Relaxed point defects in GaNi16Si31 (R3m)

Each is one defect in a periodic cell, named by the atoms that it adds and removes. Nearby atoms may have rearranged, and its site needn't be the most stable one. Unless it was free, the lattice is the bulk crystal's, which may come from another functional.

One interstitial H atom (GaHNi16Si31), relaxed in r2SCAN with the lattice free:
49
Lattice="7.5927 4.4857 3.2138 -7.6047 4.5351 3.1735 0.0369 -8.8746 2.9881" pbc="T T T"
Ga -0.004 -0.013 0.025
Si 0.019 -2.369 0.805
Si 1.965 1.195 0.893
Si 0.006 -6.414 2.335
Si -1.916 -3.264 2.298
Si 1.934 -3.299 2.312
Si 3.788 0.01 2.37
Si -1.928 3.409 2.428
Si 1.899 3.393 2.445
Si 0.014 0.051 2.516
Ni 1.927 -5.484 3.084
Ni -1.898 -5.44 3.069
Ni 0.014 -2.192 3.144
Ni -1.899 1.185 3.166
Ni 1.908 1.18 3.219
Ni -3.866 4.485 3.195
Ni -0.017 4.501 3.237
Ni 3.837 4.466 3.202
Si -1.941 -7.647 3.837
Si -1.931 -1.077 3.848
Si 0.019 -4.345 3.916
Si 1.95 -1.088 3.873
Si -5.68 -1.046 3.886
Si 5.676 -1.044 3.916
Si -3.799 2.276 3.935
Si -0.002 2.292 4.012
Si 3.803 2.267 3.966
Si -1.947 5.604 3.962
Si 1.919 5.578 3.98
Si -3.867 -2.187 5.378
Si 3.895 -2.207 5.394
Si 0.013 -2.082 5.519
Si -1.84 1.118 5.517
Si -0.009 4.544 5.549
Si 1.814 1.1 5.582
Si 3.806 4.509 5.551
Ni -2.059 -1.117 6.108
Ni 2.088 -1.15 6.133
Ni -3.751 2.322 6.244
Ni 3.751 2.298 6.271
Ni -0.025 2.387 6.35
Ni 1.914 5.63 6.334
Ni -1.918 5.673 6.318
Ni 0.03 -0.165 6.979
Si -3.781 0.129 7.016
Si 3.8 0.11 7.045
H -0.26 1.271 7.519
Si 1.943 -1.075 8.412
Si -1.908 -1.049 8.383
